Relaxed structures: Fm-3m Pt(111) on R-3c InF3(0001)

13 cells of Pt(111) on 4 of InF3(0001), with [13-4] along [1-210]; the film is strained by +1.3% and +1.3% in the plane and −1.6% along its normal. The learned potential PET-MAD placed the film on the substrate, for up to three pairs of terminations. DFT then relaxed up to 6 Å on each side of the interface, with the rest of the substrate held and the rest of the film rigid, and the same atoms of each slab alone.

The interface (F96In32Pt78), relaxed in r2SCAN+rVV10:
206
Lattice="-10.1654 0 0 5.0827 -8.8035 0 0 0 44.8" pbc="T T F"
F -5.033 -4.46 6.864
F -7.574 -0.059 6.864
F 2.999 -7.715 6.965
F 2.287 -5.226 6.97
F 0.457 -3.313 6.965
F -0.255 -0.824 6.97
F -0.25 -7.017 7.103
F -4.335 -6.944 7.123
F -2.792 -2.615 7.103
F -6.876 -2.542 7.123
F -1.809 -5.168 7.279
F -4.351 -0.766 7.279
In -6.12 -6.057 7.716
In -8.661 -1.655 7.716
In 0.297 -5.178 7.814
In -2.245 -0.776 7.814
In -2.359 -7.075 7.87
In -4.901 -2.673 7.87
F -6.063 -4.487 9.216
F -8.604 -0.086 9.216
F 4.204 -7.336 9.375
F -3.327 -5.939 9.404
F 1.635 -5.784 9.363
F 1.663 -2.934 9.375
F -5.868 -1.537 9.404
F -0.906 -1.382 9.363
F -1.033 -7.408 9.482
F -0.732 -4.428 9.51
F -3.574 -3.006 9.482
F -3.274 -0.027 9.51
In 5.068 -8.783 10.633
In -2.52 -4.416 10.588
In 2.527 -4.381 10.633
In -5.061 -0.015 10.588
F -1.673 -8.768 11.835
F 3.409 -8.768 11.835
F -4.215 -7.372 11.835
F 0.868 -7.372 11.835
F -1.736 -5.869 11.835
F 3.347 -5.869 11.835
F -4.215 -4.366 11.835
F 0.868 -4.366 11.835
F -6.756 -2.97 11.835
F -1.673 -2.97 11.835
F -4.277 -1.467 11.835
F 0.805 -1.467 11.835
In -2.541 -7.336 13.071
In 2.541 -7.336 13.071
In -5.083 -2.935 13.071
In 0 -2.935 13.071
F -0.868 -7.3 14.306
F 4.215 -7.3 14.306
F -3.409 -5.905 14.306
F 1.673 -5.905 14.306
F -5.888 -4.402 14.306
F -0.806 -4.402 14.306
F -3.409 -2.898 14.306
F 1.673 -2.898 14.306
F -5.951 -1.503 14.306
F -0.868 -1.503 14.306
F -8.43 0 14.306
F -3.347 0 14.306
In -5.083 -5.869 15.541
In 0 -5.869 15.541
In -7.624 -1.467 15.541
In -2.541 -1.467 15.541
F -4.277 -7.336 16.776
F 0.805 -7.336 16.776
F -6.756 -5.833 16.776
F -1.673 -5.833 16.776
F -4.215 -4.438 16.776
F 0.868 -4.438 16.776
F -6.819 -2.935 16.776
F -1.736 -2.935 16.776
F -9.297 -1.431 16.776
F -4.215 -1.431 16.776
F -6.756 -0.036 16.776
F -1.673 -0.036 16.776
In -2.541 -4.402 18.011
In 2.541 -4.402 18.011
In -5.083 0 18.011
In 0 0 18.011
F -3.409 -8.768 19.246
F 1.673 -8.768 19.246
F -0.868 -7.372 19.246
F 4.215 -7.372 19.246
F -3.347 -5.869 19.246
F 1.736 -5.869 19.246
F -5.951 -4.366 19.246
F -0.868 -4.366 19.246
F -3.409 -2.97 19.246
F 1.673 -2.97 19.246
F -5.888 -1.467 19.246
F -0.806 -1.467 19.246
In 0.02 -2.961 20.441
In -2.548 -7.361 20.483
In 2.523 -7.325 20.45
In -5.075 -2.895 20.534
F 3.604 -8.745 21.499
F -1.614 -5.873 21.541
F -4.329 -7.368 21.564
F 0.823 -7.182 21.609
F -4.395 -4.504 21.642
F -1.719 -2.958 21.561
F -6.832 -2.824 21.717
F -3.988 -1.509 21.671
F 0.849 -4.347 21.763
F -7.172 -0.119 21.796
F 3.252 -5.995 21.902
F 0.559 -1.637 22.012
In -2.084 -1.377 22.797
In -5.129 -6.042 22.905
In -0.068 -5.812 22.92
In -7.84 -1.605 23.135
F 2.01 -8.509 23.607
F -3.171 -6.138 23.68
F -0.759 -7.598 23.756
F -1.184 -4.254 23.787
F -3.361 -2.415 24.047
F -5.962 -1.692 24.003
F -5.139 -4.411 24.179
F -0.891 -1.206 24.492
F -5.689 -7.103 24.594
F 1.557 -2.924 24.562
F -8.277 -0.176 24.614
F 0.98 -5.783 24.692
In -4.695 -0.232 24.725
In -3.037 -4.382 24.759
Pt -5.337 -6.987 26.744
Pt 1.012 -2.886 26.73
Pt -1.037 -0.93 26.677
Pt -8.415 -0.161 26.733
Pt 0.225 -5.605 26.814
Pt 2.147 -7.673 26.88
Pt -2.546 -6.298 26.863
Pt -7.208 -4.933 26.906
Pt -1.736 -3.591 26.931
Pt -6.434 -2.239 26.901
Pt -3.74 -1.584 26.895
Pt -0.614 -8.292 26.995
Pt -4.551 -4.255 26.962
Pt -4.827 -8.57 28.953
Pt -0.456 -2.468 29.003
Pt -2.141 -7.878 29.119
Pt 0.676 -7.202 29.148
Pt 3.374 -6.535 29.096
Pt -4.093 -5.882 29.1
Pt -1.274 -5.218 29.079
Pt 1.423 -4.472 29.102
Pt -3.263 -3.158 29.148
Pt -7.946 -1.756 29.072
Pt -2.417 -0.476 29.059
Pt -6.03 -3.792 29.173
Pt -5.2 -1.105 29.169
Pt 1.113 -8.797 31.308
Pt 3.823 -8.114 31.272
Pt -3.671 -7.454 31.299
Pt -0.899 -6.782 31.308
Pt 1.848 -6.064 31.319
Pt -5.598 -5.398 31.312
Pt -2.842 -4.771 31.293
Pt -0.135 -4.049 31.287
Pt -7.585 -3.346 31.324
Pt -4.795 -2.702 31.331
Pt -2.03 -2.033 31.276
Pt 0.658 -1.323 31.263
Pt -6.77 -0.664 31.32
Pt -0.505 -8.342 33.503
Pt 2.232 -7.665 33.503
Pt -5.197 -6.988 33.503
Pt -2.46 -6.311 33.503
Pt 0.277 -5.634 33.503
Pt -7.152 -4.957 33.503
Pt -4.415 -4.279 33.503
Pt -1.678 -3.602 33.503
Pt 1.059 -2.925 33.503
Pt -6.37 -2.248 33.503
Pt -3.633 -1.571 33.503
Pt -0.896 -0.893 33.503
Pt -8.325 -0.216 33.503
Pt -4.804 -8.567 35.715
Pt -2.067 -7.89 35.715
Pt 0.67 -7.213 35.715
Pt 3.407 -6.536 35.715
Pt -4.022 -5.859 35.715
Pt -1.285 -5.181 35.715
Pt 1.452 -4.504 35.715
Pt -5.977 -3.827 35.715
Pt -3.24 -3.15 35.715
Pt -0.503 -2.473 35.715
Pt -7.931 -1.795 35.715
Pt -5.195 -1.118 35.715
Pt -2.458 -0.441 35.715
Pt 1.064 -8.791 37.966
Pt 3.801 -8.114 37.966
Pt -3.628 -7.437 37.966
Pt -0.891 -6.759 37.966
Pt 1.846 -6.082 37.966
Pt -5.583 -5.405 37.966
Pt -2.846 -4.728 37.966
Pt -0.109 -4.051 37.966
Pt -7.538 -3.373 37.966
Pt -4.801 -2.696 37.966
Pt -2.064 -2.019 37.966
Pt 0.673 -1.342 37.966
Pt -6.756 -0.665 37.966

The strained slab of Fm-3m Pt(111) alone (Pt78), relaxed in r2SCAN+rVV10:
78
Lattice="-10.1654 0 0 5.0827 -8.8035 0 0 0 25.6" pbc="T T F"
Pt -0.503 -8.366 7.259
Pt 2.233 -7.689 7.259
Pt -5.194 -7.012 7.26
Pt -2.457 -6.335 7.259
Pt 0.279 -5.658 7.259
Pt -7.149 -4.98 7.259
Pt -4.412 -4.303 7.26
Pt -1.676 -3.626 7.259
Pt 1.061 -2.95 7.259
Pt -6.367 -2.271 7.259
Pt -3.631 -1.594 7.26
Pt -0.894 -0.918 7.26
Pt -8.323 -0.241 7.259
Pt -4.81 -8.589 9.509
Pt -2.074 -7.913 9.508
Pt 0.663 -7.235 9.508
Pt 3.4 -6.557 9.508
Pt -4.028 -5.88 9.509
Pt -1.291 -5.204 9.509
Pt 1.445 -4.527 9.508
Pt -5.983 -3.849 9.508
Pt -3.245 -3.171 9.509
Pt -0.509 -2.495 9.508
Pt -7.938 -1.818 9.508
Pt -5.202 -1.14 9.508
Pt -2.464 -0.462 9.509
Pt 3.781 -8.142 11.709
Pt -3.648 -7.465 11.709
Pt -0.911 -6.789 11.708
Pt 1.825 -6.111 11.708
Pt -5.603 -5.434 11.709
Pt -2.866 -4.756 11.709
Pt -0.129 -4.079 11.708
Pt -7.558 -3.402 11.708
Pt -4.821 -2.725 11.708
Pt -2.083 -2.047 11.709
Pt 0.653 -1.37 11.708
Pt -6.776 -0.694 11.708
Pt -4.039 -0.017 11.708
Pt -0.523 -8.372 13.905
Pt 2.214 -7.695 13.905
Pt -5.215 -7.018 13.905
Pt -2.478 -6.341 13.905
Pt 0.259 -5.663 13.905
Pt -7.17 -4.986 13.905
Pt -4.433 -4.309 13.905
Pt -1.696 -3.632 13.905
Pt 1.041 -2.955 13.905
Pt -6.388 -2.278 13.905
Pt -3.651 -1.6 13.905
Pt -0.914 -0.923 13.905
Pt -8.343 -0.246 13.905
Pt -4.822 -8.597 16.117
Pt -2.085 -7.92 16.117
Pt 0.652 -7.243 16.117
Pt 3.389 -6.566 16.117
Pt -4.04 -5.888 16.117
Pt -1.303 -5.211 16.117
Pt 1.434 -4.534 16.117
Pt -5.995 -3.857 16.117
Pt -3.258 -3.18 16.117
Pt -0.521 -2.502 16.117
Pt -7.949 -1.825 16.117
Pt -5.213 -1.148 16.117
Pt -2.476 -0.471 16.117
Pt 3.783 -8.143 18.368
Pt -3.646 -7.466 18.368
Pt -0.909 -6.789 18.368
Pt 1.828 -6.112 18.368
Pt -5.601 -5.435 18.368
Pt -2.864 -4.758 18.368
Pt -0.127 -4.08 18.368
Pt -7.556 -3.403 18.368
Pt -4.819 -2.726 18.368
Pt -2.082 -2.049 18.368
Pt 0.655 -1.372 18.368
Pt -6.774 -0.694 18.368
Pt -4.037 -0.017 18.368
